Relaxed surfaces of TeO3 (R-3c)

Miller indices refer to the conventional cell with roughly a = 4.9 Å, c = 13.0 Å. A slab's termination, or an adsorbate's site, needn't be the most stable one. Unless it was free, the lattice is the bulk crystal's, which may come from another functional.

A (11-20) slab (48 O and 16 Te atoms), relaxed in r2SCAN+rVV10 with the first 22 atoms held:
64
Lattice="5.1878 0 0 0.5633 7.1125 0 0 0 33.1644" pbc="T T F"
O 0.141 1.778 13.597
O 3.848 4.056 13.789
O 2.185 6.613 13.789
O 1.254 4.056 14.477
O 4.779 6.613 14.477
O 2.735 1.778 14.67
Te 2.594 0 15.358
Te 2.876 3.556 15.358
O 3.016 5.334 16.046
O 0.972 0.499 16.238
O 4.497 3.057 16.238
O 3.566 0.499 16.926
O 1.903 3.057 16.926
O 0.422 5.334 17.119
Te 0 0 17.807
Te 0.282 3.556 17.807
O 0.141 1.778 18.495
O 3.848 4.056 18.687
O 2.185 6.613 18.687
O 1.254 4.056 19.375
O 4.779 6.613 19.375
O 2.735 1.778 19.568
O 4.282 0.686 6.626
O 1.188 2.87 6.626
O 0.422 5.334 7.377
Te 5.114 0.041 8.053
Te 0.355 3.515 8.053
O 3.803 3.984 8.777
O 2.23 6.685 8.777
O 0.141 1.778 8.919
O 1.302 4.106 9.592
O 4.731 6.562 9.592
O 2.735 1.778 9.762
Te 2.565 0.006 10.447
Te 2.905 3.55 10.447
O 3.016 5.334 11.128
O 0.944 0.49 11.322
O 4.526 3.067 11.322
O 3.549 0.504 12.025
O 1.921 3.052 12.025
O 0.422 5.334 12.215
Te 5.175 0 12.906
Te 0.295 3.556 12.906
Te 2.581 0 20.258
Te 2.889 3.556 20.258
O 3.016 5.334 20.949
O 0.955 0.504 21.14
O 4.515 3.052 21.14
O 3.537 0.49 21.843
O 1.932 3.067 21.843
O 0.422 5.334 22.036
Te 5.159 0.006 22.718
Te 0.311 3.55 22.718
O 0.141 1.778 23.402
O 3.896 4.106 23.573
O 2.137 6.562 23.573
O 2.735 1.778 24.245
O 1.209 3.984 24.387
O 4.824 6.685 24.387
Te 2.52 0.041 25.112
Te 2.949 3.515 25.112
O 3.016 5.334 25.787
O 1.688 0.686 26.538
O 3.782 2.87 26.538
